Relaxed structures from a DFT study of interstitial H in amorphous In-Ga-Zn oxide (In:Ga:Zn = 1:3:6)

They can include metastable forms and reference structures, such as a clean host or a free molecule. Learned potentials proposed many of the starting structures, and made any amorphous part.

A periodic cell (Ga21HIn7O84Zn42, charge +1), relaxed in r2SCAN:
155
Lattice="12.3624 0 0 0 12.3624 0 0 0 12.3624" pbc="T T T"
Zn 10.55 8.357 0.099
Zn 11.24 3.058 0.228
Ga 6.664 3.91 0.352
In 2.789 8.152 0.465
O 5.012 11.591 0.726
Zn 10.623 12.163 0.72
O 7.287 2.229 0.792
O 8.77 8.371 0.837
Ga 1.159 0.958 0.946
O 7.593 5.379 0.919
Zn 5.65 1.107 0.983
Zn 8.485 10.343 1.136
O 2.398 3.673 1.158
Zn 3.455 5.295 1.174
O 0.046 11.86 1.185
Ga 6.032 8.481 1.293
O 9.853 3.493 1.443
Zn 9.833 5.414 1.357
H 6.01 10.788 1.419
O 5.174 4.291 1.521
O 11.938 5.528 1.457
O 2.172 10.092 1.462
O 2.837 0.811 1.618
O 11.754 8.787 1.661
Ga 3.453 11.431 1.722
O 0.106 2.261 1.757
Ga 0.338 7.165 1.841
O 4.304 8.522 1.824
O 6.691 10.145 1.815
O 9.218 0.327 1.949
Ga 8.771 2.153 1.951
O 2.23 6.618 2.002
Ga 0.42 10.282 2.013
Zn 0.808 4.231 2.182
Zn 3.686 2.563 2.262
Ga 6.209 5.527 2.504
O 6.691 7.323 2.647
Zn 8.656 7.915 2.718
O 5.37 1.478 2.929
O 9.573 6.278 3.183
O 8.892 9.828 3.237
O 4.084 11.201 3.42
O 7.185 4.372 3.541
Ga 12.342 2.089 3.634
Zn 4.065 9.289 3.619
O 8.455 2.041 3.801
O 0.326 7.223 3.751
O 12.352 10.436 3.834
Zn 2.299 6.679 3.927
In 9.082 0.005 3.984
Zn 6.58 2.595 4.031
O 0.288 3.857 4.042
O 4.884 5.838 4.01
O 3.452 3.101 4.131
Ga 5.144 0.089 4.228
O 1.259 0.869 4.209
Zn 10.521 9.616 4.279
Ga 8.431 5.372 4.39
Zn 7.326 9.997 4.406
O 10.929 1.323 4.491
Zn 11.098 6.416 4.544
O 6.944 11.96 4.613
O 2.7 8.446 4.738
Zn 0.763 8.903 4.702
O 5.679 9.085 4.695
Ga 5.795 7.238 4.9
Ga 2.688 1.649 5.087
Ga 3.982 4.576 5.079
Zn 12.102 12.066 5.072
Zn 9.659 2.641 5.313
O 7.49 6.646 5.332
O 10.152 11.247 5.33
O 9.698 4.57 5.384
O 2.492 5.568 5.451
O 10.394 8.105 5.45
O 4.116 0.664 5.67
O 6.653 2.256 5.928
In 0.872 4.393 6.012
O 1.801 2.557 6.427
O 11.874 5.911 6.372
Zn 8.602 7.779 6.445
O 7.743 9.497 6.407
Zn 7.153 0.458 6.47
O 4.863 7.488 6.503
Ga 2.826 8.358 6.607
O 0.802 8.961 6.672
O 4.512 4.265 6.878
In 5.661 9.512 7.05
Zn 9.31 10.552 6.99
O 0.085 12.05 7.013
Zn 10.158 5.166 7.148
O 9.74 2.408 7.222
O 3.55 9.933 7.215
Ga 6.037 3.242 7.307
In 11.423 7.816 7.368
O 5.92 11.61 7.485
O 8.647 12.28 7.6
Zn 1.098 1.185 7.71
Zn 4.293 6.119 7.707
Ga 0.293 10.419 7.812
Zn 4.403 0.407 7.866
Zn 10.492 0.738 7.928
O 9.576 6.918 7.858
O 7.421 4.255 8.034
O 2.689 7.2 8.034
O 10.866 9.819 8.076
O 1.151 4.389 8.22
Zn 2.804 3.269 8.279
O 2.814 1.337 8.56
O 5.524 2.059 8.608
Ga 8.89 3.235 8.609
Zn 1.225 6.224 8.631
O 12.034 1.828 8.854
Zn 7.293 11.461 8.86
O 10.216 4.503 9.033
O 5.516 9.024 9.153
Zn 11.998 3.694 9.319
In 3.343 9.933 9.298
O 1.216 10.09 9.336
O 5.095 5.976 9.438
O 12.068 7.083 9.354
Zn 6.98 5.448 9.453
O 8.402 9.984 9.47
O 10.561 12.092 9.695
Zn 9.963 6.412 9.825
Ga 10.152 10.283 9.915
O 4.014 11.773 9.87
Zn 7.222 8.627 10.043
O 8.21 2.368 10.075
O 3.122 3.662 10.247
O 8.024 6.82 10.18
Ga 6.29 2.031 10.282
O 6.947 0.138 10.493
Zn 12.08 0.856 10.508
Zn 3.203 1.139 10.491
Zn 0.548 8.599 10.477
Zn 4.797 7.638 10.59
Ga 4.418 4.818 10.732
In 8.973 0.587 10.917
O 6.133 3.987 10.942
O 3.203 8.704 10.918
O 11.189 9.306 10.982
Zn 5.3 11.773 11.223
O 0.01 4.013 11.278
O 1.416 1.309 11.484
O 4.919 1.579 11.529
Zn 1.816 3.351 11.64
Zn 12.145 5.88 11.749
O 10.712 1.371 11.847
O 3.941 6.145 11.908
O 10.239 6.393 11.866
O 6.274 8.11 11.877
O 9.328 11.171 12.016
Zn 7.98 6.909 12.119
O 0.867 7.468 12.157

A periodic cell (Ga21HIn7O84Zn42, charge +1), relaxed in HSE06:
155
Lattice="12.3624 0 0 0 12.3624 0 0 0 12.3624" pbc="T T T"
Zn 10.565 8.352 0.09
Zn 11.24 3.043 0.227
Ga 6.666 3.919 0.356
In 2.773 8.172 0.459
O 5.013 11.601 0.724
Zn 10.611 12.183 0.739
O 7.289 2.247 0.816
O 8.787 8.358 0.826
O 7.612 5.373 0.915
Ga 1.154 0.948 0.95
Zn 5.667 1.107 0.99
Zn 8.476 10.312 1.136
O 2.397 3.681 1.171
Zn 3.448 5.305 1.168
O 0.039 11.857 1.184
Ga 6.01 8.474 1.282
O 9.864 3.494 1.444
Zn 9.833 5.413 1.352
H 6.004 10.781 1.395
O 5.179 4.322 1.512
O 11.948 5.536 1.461
O 2.172 10.108 1.454
O 2.828 0.807 1.62
O 11.78 8.785 1.646
Ga 3.46 11.436 1.719
O 0.111 2.253 1.766
Ga 0.346 7.166 1.846
O 4.287 8.527 1.812
O 6.676 10.133 1.784
O 9.232 0.361 1.98
Ga 8.773 2.174 1.967
O 2.228 6.636 1.999
Ga 0.424 10.286 2.009
Zn 0.798 4.226 2.19
Zn 3.66 2.554 2.279
Ga 6.21 5.527 2.51
O 6.678 7.316 2.617
Zn 8.632 7.898 2.702
O 5.366 1.483 2.932
O 9.577 6.277 3.183
O 8.87 9.801 3.236
O 4.091 11.203 3.412
O 7.186 4.377 3.543
Ga 12.349 2.086 3.642
Zn 4.073 9.293 3.618
O 8.464 2.06 3.817
O 0.33 7.232 3.751
O 12.349 10.428 3.827
Zn 2.299 6.698 3.928
In 9.078 0.037 3.993
Zn 6.584 2.596 4.04
O 4.896 5.839 4.024
O 3.464 3.096 4.147
O 0.295 3.847 4.051
Ga 5.141 0.093 4.221
O 1.265 0.877 4.216
Zn 10.506 9.625 4.258
Ga 8.438 5.371 4.382
Zn 7.323 10.005 4.422
O 10.937 1.331 4.502
Zn 11.102 6.43 4.547
O 6.945 11.971 4.604
Zn 0.771 8.908 4.705
O 5.683 9.072 4.688
O 2.708 8.453 4.751
Ga 5.801 7.236 4.915
Ga 2.69 1.653 5.098
Ga 3.987 4.578 5.08
Zn 12.105 12.063 5.067
Zn 9.679 2.656 5.329
O 7.503 6.653 5.308
O 10.137 11.257 5.303
O 9.696 4.582 5.389
O 2.49 5.554 5.427
O 10.407 8.121 5.45
O 4.111 0.655 5.661
O 6.636 2.251 5.934
In 0.881 4.397 6.008
O 1.795 2.562 6.427
O 11.884 5.91 6.372
Zn 8.607 7.779 6.428
O 7.735 9.492 6.416
Zn 7.13 0.45 6.471
O 4.893 7.496 6.518
Ga 2.816 8.366 6.617
O 0.803 8.953 6.674
O 4.531 4.279 6.866
Zn 9.31 10.558 6.965
O 0.116 12.028 6.997
In 5.659 9.502 7.067
O 9.726 2.413 7.239
Zn 10.166 5.177 7.151
O 3.554 9.919 7.242
Ga 6.034 3.243 7.31
In 11.419 7.821 7.358
O 5.915 11.594 7.488
O 8.643 12.276 7.584
Zn 1.088 1.182 7.701
Zn 4.308 6.124 7.704
O 9.582 6.928 7.849
Ga 0.306 10.41 7.807
Zn 4.401 0.402 7.872
Zn 10.468 0.749 7.949
O 7.414 4.245 8.048
O 2.687 7.176 8.004
O 10.872 9.826 8.06
O 1.136 4.382 8.216
Zn 2.772 3.255 8.303
O 2.805 1.328 8.559
O 5.527 2.058 8.61
Ga 8.883 3.239 8.623
Zn 1.215 6.22 8.606
O 12.031 1.815 8.858
Zn 7.303 11.459 8.852
O 10.212 4.501 9.031
O 5.521 9.019 9.156
Zn 11.99 3.685 9.324
O 12.07 7.099 9.322
In 3.346 9.935 9.315
O 1.224 10.081 9.329
O 5.088 5.963 9.442
Zn 6.969 5.441 9.466
O 8.403 9.984 9.477
O 10.539 12.09 9.699
Zn 9.963 6.41 9.819
Ga 10.155 10.278 9.88
O 4.01 11.769 9.876
Zn 7.227 8.618 10.035
O 8.214 2.356 10.082
O 8.027 6.812 10.175
Ga 6.298 2.026 10.279
O 3.122 3.648 10.26
O 6.956 0.137 10.485
Zn 12.075 0.852 10.514
Zn 3.204 1.136 10.489
Zn 0.524 8.601 10.466
Zn 4.796 7.628 10.598
Ga 4.415 4.807 10.731
In 8.97 0.573 10.928
O 3.234 8.726 10.936
O 6.129 3.984 10.951
O 11.174 9.319 10.971
Zn 5.305 11.787 11.221
O 0.013 4.009 11.282
O 1.416 1.304 11.494
O 4.937 1.573 11.526
Zn 1.814 3.344 11.655
O 10.706 1.366 11.84
Zn 12.152 5.874 11.767
O 3.919 6.132 11.89
O 10.255 6.393 11.856
O 6.277 8.091 11.877
Zn 7.979 6.906 12.115
O 0.876 7.472 12.141
O 9.311 11.195 12.052

A periodic cell (Ga21HIn7O84Zn42, charge +1), relaxed in r2SCAN:
155
Lattice="12.3624 0 0 0 12.3624 0 0 0 12.3624" pbc="T T T"
Zn 10.582 8.329 0.089
Zn 11.267 3.056 0.251
Ga 6.688 3.92 0.353
In 2.793 8.126 0.472
O 5.014 11.585 0.736
Zn 10.62 12.163 0.719
O 7.298 2.232 0.799
O 8.788 8.364 0.807
Ga 1.168 0.927 0.942
O 7.662 5.362 0.903
Zn 5.663 1.107 0.999
Zn 8.494 10.325 1.106
O 2.432 3.649 1.169
Zn 3.482 5.279 1.2
O 0.042 11.839 1.163
Zn 9.851 5.391 1.304
Ga 6.02 8.479 1.296
O 11.964 5.493 1.432
H 6.018 10.786 1.402
O 9.885 3.467 1.482
O 5.211 4.324 1.532
O 2.161 10.073 1.453
O 2.834 0.77 1.635
O 11.738 8.762 1.689
Ga 3.459 11.391 1.735
O 0.134 2.243 1.756
Ga 0.345 7.137 1.832
O 4.294 8.538 1.832
O 6.704 10.138 1.789
O 9.193 0.295 1.931
Ga 8.777 2.137 1.959
O 2.258 6.593 2.03
Ga 0.405 10.264 1.998
Zn 0.838 4.221 2.186
Zn 3.67 2.511 2.278
Ga 6.244 5.523 2.534
O 6.712 7.311 2.594
Zn 8.668 7.894 2.704
O 5.377 1.461 2.941
O 9.665 6.277 3.117
O 8.87 9.81 3.249
O 4.098 11.161 3.431
O 7.254 4.343 3.511
Ga 12.359 2.077 3.631
O 0.351 7.198 3.746
Zn 4.078 9.246 3.659
O 8.458 2.003 3.81
O 12.33 10.446 3.82
Zn 6.593 2.586 4.037
O 0.318 3.842 4.04
Zn 2.314 6.683 3.954
In 9.059 12.324 3.969
O 3.474 3.072 4.141
O 4.979 5.807 4.096
Ga 5.144 0.064 4.235
O 1.265 0.849 4.217
Ga 8.55 5.329 4.302
Zn 10.494 9.612 4.291
Zn 7.307 9.953 4.445
O 10.933 1.304 4.459
Zn 11.127 6.419 4.56
O 6.936 11.926 4.626
Zn 0.711 8.892 4.655
O 5.666 9.004 4.737
O 2.68 8.454 4.792
Ga 5.924 7.178 4.992
Ga 2.691 1.627 5.098
Ga 4.009 4.54 5.092
Zn 12.083 12.063 5.069
O 7.694 6.704 5.151
Zn 9.685 2.612 5.305
O 9.794 4.55 5.348
O 10.138 11.245 5.341
O 2.528 5.542 5.442
O 10.453 8.108 5.472
O 4.115 0.635 5.678
O 6.636 2.239 5.932
In 0.891 4.391 6.008
O 1.797 2.55 6.42
O 11.924 5.934 6.4
O 7.768 9.489 6.426
Zn 7.143 0.435 6.479
Zn 8.629 7.771 6.454
O 5.428 7.337 6.745
Ga 2.585 8.544 6.654
O 0.731 9.076 6.654
O 4.485 4.226 6.911
Zn 9.306 10.562 7.02
O 0.009 12.111 7.029
Zn 10.2 5.158 7.129
In 5.691 9.442 7.118
O 9.736 2.419 7.218
O 3.59 9.932 7.24
Ga 6.037 3.228 7.318
In 11.418 7.838 7.417
O 5.927 11.572 7.507
O 8.643 12.294 7.621
Zn 1.094 1.213 7.724
Zn 4.287 6.148 7.655
Zn 4.415 0.388 7.866
Zn 10.5 0.748 7.923
O 9.588 6.893 7.869
O 2.694 7.221 7.901
Ga 0.204 10.5 7.867
O 7.414 4.266 8.023
O 10.829 9.823 8.123
O 1.196 4.387 8.222
Zn 2.859 3.271 8.253
O 2.828 1.333 8.539
O 5.539 2.043 8.622
Ga 8.892 3.257 8.604
Zn 1.259 6.228 8.582
O 12.033 1.847 8.869
Zn 7.3 11.469 8.883
O 10.236 4.507 9.022
Zn 12.027 3.712 9.321
O 12.154 7.122 9.349
O 5.462 9.07 9.252
In 3.357 9.977 9.336
O 1.228 10.146 9.309
Zn 6.921 5.512 9.38
O 5.021 5.96 9.438
O 8.387 9.982 9.515
O 10.573 12.098 9.701
Zn 9.909 6.383 9.828
O 4.021 11.808 9.9
Ga 10.122 10.305 10.028
O 8.22 2.4 10.079
Zn 7.183 8.661 10.117
O 7.982 6.833 10.175
Ga 6.303 2.053 10.298
O 3.139 3.599 10.262
O 6.969 0.16 10.511
Zn 12.09 0.863 10.515
Zn 3.221 1.192 10.481
Zn 0.623 8.62 10.486
Zn 4.729 7.623 10.579
Ga 4.406 4.795 10.745
In 8.99 0.622 10.909
O 3.045 8.631 10.86
O 6.129 3.995 10.951
O 11.245 9.313 10.999
Zn 5.319 11.807 11.241
O 0.026 4.005 11.28
O 1.425 1.3 11.488
O 4.94 1.585 11.55
Zn 1.823 3.34 11.659
Zn 12.17 5.876 11.725
O 10.261 6.38 11.823
O 10.718 1.377 11.86
O 3.9 6.13 11.908
O 6.22 8.09 11.879
O 9.351 11.159 11.975
Zn 7.954 6.907 12.116
O 0.857 7.458 12.211

A periodic cell (Ga21HIn7O84Zn42, charge +1), relaxed in HSE06:
155
Lattice="12.3624 0 0 0 12.3624 0 0 0 12.3624" pbc="T T T"
Zn 10.595 8.321 0.083
Zn 11.268 3.042 0.248
Ga 6.691 3.933 0.362
In 2.777 8.144 0.469
O 5.012 11.597 0.731
Zn 10.609 12.177 0.73
O 7.296 2.252 0.823
O 8.802 8.35 0.801
Ga 1.163 0.918 0.943
O 7.687 5.356 0.898
Zn 5.677 1.107 1.004
Zn 8.485 10.295 1.093
O 2.43 3.656 1.184
Zn 3.472 5.289 1.193
O 0.036 11.836 1.159
Zn 9.848 5.388 1.304
Ga 6 8.47 1.285
O 11.972 5.503 1.437
H 6.011 10.778 1.371
O 9.894 3.465 1.481
O 5.217 4.36 1.525
O 2.162 10.086 1.452
O 2.824 0.764 1.641
O 11.762 8.762 1.674
O 6.69 10.127 1.746
Ga 3.466 11.395 1.733
O 0.139 2.235 1.762
Ga 0.353 7.141 1.834
O 4.279 8.534 1.823
O 9.202 0.322 1.952
Ga 8.779 2.154 1.97
O 2.254 6.612 2.026
Ga 0.409 10.268 1.995
Zn 0.825 4.217 2.193
Zn 3.64 2.499 2.299
Ga 6.237 5.525 2.553
O 6.698 7.304 2.569
Zn 8.646 7.879 2.694
O 5.37 1.464 2.943
O 9.668 6.275 3.12
O 8.846 9.788 3.25
O 4.109 11.162 3.422
O 7.253 4.348 3.516
Ga 0.002 2.072 3.636
O 0.352 7.214 3.743
Zn 4.087 9.251 3.658
O 8.463 2.015 3.819
O 12.323 10.442 3.813
Zn 6.596 2.586 4.044
O 0.322 3.832 4.047
Zn 2.308 6.704 3.954
In 9.047 12.346 3.97
O 4.992 5.806 4.122
Ga 5.141 0.068 4.23
O 1.268 0.855 4.228
O 3.486 3.066 4.159
Ga 8.556 5.328 4.296
Zn 10.477 9.624 4.275
O 10.937 1.311 4.463
Zn 7.303 9.957 4.467
Zn 11.129 6.44 4.559
O 6.936 11.934 4.618
Zn 0.717 8.904 4.659
O 5.665 8.991 4.741
O 2.682 8.466 4.798
Ga 5.934 7.176 5.01
Ga 2.691 1.63 5.11
Ga 4.008 4.541 5.1
O 7.706 6.718 5.123
Zn 12.078 12.065 5.067
Zn 9.7 2.62 5.317
O 10.119 11.257 5.316
O 9.78 4.554 5.357
O 2.519 5.528 5.413
O 10.465 8.127 5.474
O 4.108 0.624 5.669
O 6.617 2.233 5.938
In 0.895 4.396 6.001
O 1.788 2.557 6.417
O 11.929 5.932 6.392
Zn 8.63 7.77 6.444
O 7.764 9.485 6.437
Zn 7.127 0.428 6.481
Ga 2.583 8.55 6.657
O 0.734 9.074 6.657
O 5.483 7.337 6.769
O 4.493 4.236 6.909
Zn 9.308 10.568 7.002
O 0.019 12.098 7.025
Zn 10.207 5.169 7.13
In 5.696 9.436 7.138
O 9.729 2.414 7.231
Ga 6.033 3.227 7.322
O 3.6 9.913 7.264
In 11.413 7.843 7.407
O 5.924 11.56 7.511
O 8.64 12.289 7.611
Zn 1.086 1.216 7.716
Zn 4.316 6.161 7.66
Zn 4.414 0.383 7.871
Zn 10.493 0.749 7.933
O 9.596 6.902 7.861
O 2.703 7.202 7.865
Ga 0.211 10.493 7.864
O 7.41 4.252 8.036
O 10.833 9.829 8.113
O 1.186 4.385 8.214
Zn 2.841 3.267 8.264
O 2.822 1.331 8.532
O 5.544 2.044 8.627
Ga 8.889 3.253 8.611
Zn 1.262 6.228 8.552
O 12.035 1.84 8.876
Zn 7.309 11.471 8.88
O 10.232 4.503 9.016
Zn 12.024 3.707 9.324
O 12.167 7.14 9.309
O 5.465 9.068 9.257
In 3.361 9.976 9.349
O 1.238 10.137 9.302
Zn 6.915 5.497 9.396
O 5.021 5.949 9.447
O 8.385 9.982 9.524
O 10.557 12.098 9.704
Zn 9.905 6.377 9.823
O 4.013 11.803 9.901
Ga 10.119 10.304 10.005
O 8.226 2.388 10.083
Zn 7.186 8.647 10.106
O 7.985 6.823 10.172
Ga 6.311 2.05 10.298
O 3.14 3.589 10.272
O 6.978 0.162 10.509
Zn 12.086 0.863 10.521
Zn 3.223 1.194 10.473
Zn 0.598 8.621 10.474
Zn 4.73 7.612 10.591
Ga 4.404 4.784 10.748
In 8.99 0.611 10.913
O 3.078 8.652 10.88
O 6.127 3.991 10.964
O 11.228 9.32 10.989
Zn 5.318 11.825 11.235
O 0.032 4.001 11.284
O 1.427 1.296 11.497
O 4.954 1.583 11.546
Zn 1.824 3.332 11.672
Zn 12.176 5.868 11.746
O 10.278 6.378 11.812
O 10.711 1.372 11.853
O 3.876 6.116 11.893
O 6.225 8.068 11.88
O 9.342 11.175 11.994
Zn 7.953 6.903 12.114
O 0.864 7.463 12.197

A periodic cell (Ga21HIn7O84Zn42, charge +1), relaxed in r2SCAN:
155
Lattice="12.3624 0 0 0 12.3624 0 0 0 12.3624" pbc="T T T"
Zn 10.48 8.329 0.103
O 4.184 10.745 0.109
Zn 11.284 3.094 0.218
Ga 6.627 3.843 0.403
In 2.921 8.128 0.517
Ga 5.601 9.675 0.703
Zn 10.725 12.189 0.71
O 7.443 2.241 0.818
O 8.653 8.454 0.785
Ga 1.203 0.915 0.933
O 7.383 5.435 0.945
Zn 6.188 0.727 1.104
Zn 8.459 10.428 1.081
O 6.669 11.143 1.076
O 0.149 11.748 1.115
O 2.416 3.599 1.168
Zn 3.446 5.232 1.211
Zn 9.955 5.491 1.301
O 12.044 5.488 1.44
O 9.933 3.572 1.465
O 2.882 0.709 1.596
O 5.136 4.15 1.601
O 11.642 8.699 1.707
Ga 3.318 11.295 1.658
O 0.114 2.174 1.756
Ga 0.4 7.144 1.826
O 4.628 8.557 1.836
O 2.127 9.832 1.769
O 9.337 0.361 1.948
Ga 8.902 2.202 1.989
Ga 0.331 10.178 2.036
O 2.383 6.656 2.066
Zn 3.86 2.459 2.163
Zn 0.831 4.154 2.198
H 5.813 7.781 2.379
Ga 6.173 5.42 2.565
Zn 8.525 7.931 2.649
O 6.577 7.262 2.822
O 5.514 1.386 2.87
O 9.591 6.349 3.076
O 8.716 9.841 3.215
O 4.304 11.114 3.191
O 7.276 4.317 3.526
Ga 0.018 2.002 3.639
Zn 4.067 9.263 3.665
O 8.52 2.031 3.827
O 0.364 7.168 3.752
O 12.224 10.384 3.843
O 0.302 3.776 4.041
Zn 2.336 6.682 3.994
In 9.077 12.338 3.97
Zn 6.633 2.552 4.052
O 3.544 2.971 4.081
O 4.962 5.725 4.136
Ga 5.188 0.03 4.158
O 1.27 0.748 4.176
Ga 8.554 5.35 4.293
Zn 10.376 9.553 4.286
O 10.954 1.275 4.516
Zn 11.122 6.42 4.584
Zn 7.323 9.965 4.605
O 6.976 11.932 4.63
Zn 0.682 8.865 4.685
O 2.681 8.474 4.808
O 5.653 9.015 4.78
Ga 2.705 1.556 5.029
Ga 5.933 7.15 4.978
Ga 3.985 4.436 5.085
Zn 12.055 11.993 5.084
O 7.693 6.655 5.232
Zn 9.747 2.658 5.307
O 9.858 4.618 5.32
O 10.079 11.188 5.339
O 2.514 5.458 5.412
O 10.436 8.075 5.513
O 4.111 0.521 5.581
O 6.61 2.23 5.953
In 0.869 4.349 6.004
O 1.801 2.502 6.337
Zn 7.153 0.435 6.479
O 11.944 5.927 6.462
Zn 8.621 7.731 6.523
O 7.774 9.458 6.502
O 5.421 7.312 6.733
Ga 2.581 8.559 6.682
O 0.724 9.061 6.686
O 4.458 4.164 6.932
O 0.002 12.095 7.027
In 5.644 9.426 7.112
Zn 9.318 10.552 7.079
O 9.749 2.47 7.219
Zn 10.206 5.162 7.165
O 3.554 9.952 7.298
Ga 6.03 3.198 7.366
In 11.421 7.819 7.503
O 5.954 11.552 7.483
Zn 4.297 6.105 7.628
O 8.666 12.316 7.617
Zn 1.098 1.216 7.677
O 2.708 7.172 7.847
Zn 4.426 0.342 7.882
Zn 10.511 0.769 7.915
Ga 0.216 10.5 7.898
O 9.579 6.885 7.971
O 7.398 4.259 8.064
Zn 2.896 3.256 8.223
O 1.229 4.337 8.213
O 10.85 9.808 8.15
O 2.83 1.339 8.492
Zn 1.282 6.189 8.545
Ga 8.889 3.253 8.63
O 5.551 2.014 8.683
O 12.045 1.857 8.842
Zn 7.314 11.478 8.874
O 10.218 4.511 9.069
O 5.425 9.045 9.216
Zn 12.028 3.717 9.318
Zn 6.909 5.495 9.426
O 4.993 5.91 9.441
O 12.25 7.098 9.404
In 3.357 10.025 9.422
O 1.23 10.196 9.361
O 8.431 9.996 9.498
O 10.62 12.092 9.686
O 4.093 11.88 9.809
Zn 9.774 6.35 9.941
O 8.239 2.37 10.094
Zn 7.177 8.72 10.069
Ga 10.159 10.307 10.081
O 3.193 3.492 10.307
O 7.859 6.84 10.325
Ga 6.328 1.989 10.362
O 7.005 0.113 10.523
Zn 12.126 0.859 10.485
Zn 3.233 1.2 10.453
Zn 4.699 7.61 10.5
Zn 0.687 8.608 10.536
Ga 4.415 4.75 10.771
O 2.972 8.535 10.827
In 9.037 0.607 10.91
O 6.114 3.916 10.989
O 11.25 9.225 10.999
O 0.048 4.046 11.261
Zn 5.3 11.847 11.296
O 1.448 1.292 11.475
Zn 1.811 3.333 11.662
Zn 12.217 5.941 11.682
O 5.086 1.443 11.756
O 10.768 1.399 11.844
O 6.119 8.431 11.805
O 10.297 6.382 11.866
O 4.012 6.101 11.961
O 9.483 11.16 11.96
Zn 7.548 7.067 12.271
O 0.937 7.465 12.295

A periodic cell (Ga21HIn7O84Zn42, charge +1), relaxed in HSE06:
155
Lattice="12.3624 0 0 0 12.3624 0 0 0 12.3624" pbc="T T T"
Zn 10.491 8.323 0.102
O 4.186 10.757 0.109
Zn 11.28 3.076 0.213
Ga 6.615 3.845 0.413
In 2.904 8.149 0.519
Ga 5.589 9.675 0.694
Zn 10.709 12.202 0.722
O 7.441 2.26 0.844
O 8.664 8.439 0.787
Ga 1.2 0.909 0.94
O 7.37 5.432 0.949
Zn 6.2 0.73 1.109
Zn 8.443 10.403 1.065
O 6.663 11.134 1.062
O 0.135 11.755 1.122
O 2.412 3.609 1.175
Zn 3.437 5.243 1.205
Zn 9.972 5.489 1.308
O 12.057 5.499 1.448
O 9.938 3.571 1.461
O 2.875 0.706 1.6
O 5.129 4.165 1.61
O 11.662 8.703 1.699
Ga 3.323 11.299 1.654
O 0.117 2.17 1.762
Ga 0.412 7.154 1.826
O 4.612 8.566 1.822
O 2.12 9.85 1.754
O 9.336 0.384 1.968
Ga 8.899 2.22 2.002
Ga 0.331 10.187 2.035
O 2.382 6.677 2.061
Zn 3.855 2.466 2.174
Zn 0.824 4.149 2.205
H 5.797 7.775 2.368
Ga 6.173 5.419 2.573
Zn 8.507 7.919 2.65
O 6.555 7.26 2.804
O 5.516 1.386 2.874
O 9.596 6.346 3.077
O 8.704 9.817 3.221
O 4.308 11.119 3.184
O 7.275 4.324 3.534
Ga 0.02 2.001 3.642
O 0.367 7.183 3.748
Zn 4.082 9.271 3.665
O 8.527 2.045 3.839
O 12.222 10.385 3.838
In 9.07 -0.001 3.972
O 0.299 3.768 4.047
Zn 2.33 6.7 3.995
Zn 6.638 2.552 4.064
O 3.558 2.969 4.096
Ga 5.186 0.034 4.152
O 1.273 0.758 4.183
O 4.975 5.726 4.158
Ga 8.56 5.35 4.288
Zn 10.368 9.566 4.276
O 10.957 1.282 4.518
Zn 11.126 6.439 4.585
Zn 7.319 9.972 4.616
O 6.977 11.94 4.622
Zn 0.69 8.878 4.685
O 2.686 8.485 4.809
O 5.652 9.005 4.789
Ga 2.707 1.56 5.032
Ga 5.942 7.15 4.988
Ga 3.988 4.439 5.091
Zn 12.052 11.999 5.081
O 7.709 6.68 5.194
Zn 9.758 2.664 5.323
O 9.845 4.621 5.33
O 10.065 11.204 5.317
O 2.507 5.443 5.381
O 10.447 8.091 5.515
O 4.106 0.514 5.567
O 6.6 2.226 5.964
In 0.874 4.352 5.994
O 1.796 2.509 6.329
Zn 7.138 0.424 6.48
O 11.949 5.923 6.454
Zn 8.622 7.732 6.514
O 7.772 9.458 6.509
Ga 2.58 8.564 6.679
O 0.73 9.061 6.685
O 5.482 7.309 6.753
O 4.464 4.169 6.931
O 0.01 12.082 7.024
In 5.651 9.417 7.127
Zn 9.323 10.557 7.061
O 9.747 2.466 7.235
Zn 10.213 5.173 7.169
O 3.567 9.931 7.313
Ga 6.027 3.193 7.374
In 11.415 7.828 7.491
O 5.949 11.538 7.485
Zn 4.33 6.119 7.631
O 8.664 12.311 7.607
Zn 1.087 1.222 7.665
O 2.72 7.155 7.804
Zn 4.426 0.333 7.89
Zn 10.507 0.766 7.923
Ga 0.222 10.493 7.895
O 9.587 6.894 7.963
O 7.394 4.243 8.079
O 10.854 9.813 8.139
Zn 2.886 3.253 8.222
O 1.22 4.336 8.201
O 2.825 1.336 8.476
Zn 1.285 6.192 8.507
Ga 8.888 3.249 8.64
O 5.552 2.013 8.693
O 12.047 1.849 8.85
Zn 7.325 11.473 8.867
O 10.213 4.509 9.068
O 5.426 9.041 9.22
Zn 12.028 3.714 9.319
O 1.241 10.187 9.35
Zn 6.899 5.474 9.448
O 4.991 5.901 9.45
O 12.264 7.121 9.354
In 3.361 10.015 9.426
O 8.429 9.99 9.508
O 10.604 12.089 9.689
O 4.073 11.873 9.809
Zn 9.771 6.345 9.939
O 8.245 2.359 10.1
Zn 7.178 8.705 10.067
Ga 10.154 10.304 10.07
O 3.191 3.48 10.31
O 7.86 6.825 10.327
Zn 3.208 1.191 10.432
Ga 6.337 1.982 10.365
O 7.014 0.11 10.513
Zn 12.117 0.857 10.49
Zn 4.7 7.601 10.519
Zn 0.667 8.606 10.522
Ga 4.411 4.736 10.768
O 2.991 8.547 10.842
In 9.034 0.592 10.908
O 6.109 3.911 10.999
O 11.235 9.225 10.988
O 0.052 4.038 11.265
Zn 5.295 11.855 11.281
O 1.444 1.285 11.486
Zn 1.813 3.322 11.671
Zn 12.223 5.925 11.716
O 5.116 1.435 11.763
O 10.755 1.391 11.838
O 6.123 8.43 11.809
O 3.998 6.083 11.947
O 10.31 6.378 11.864
O 9.479 11.167 11.97
Zn 7.549 7.062 12.272
O 0.941 7.467 12.287
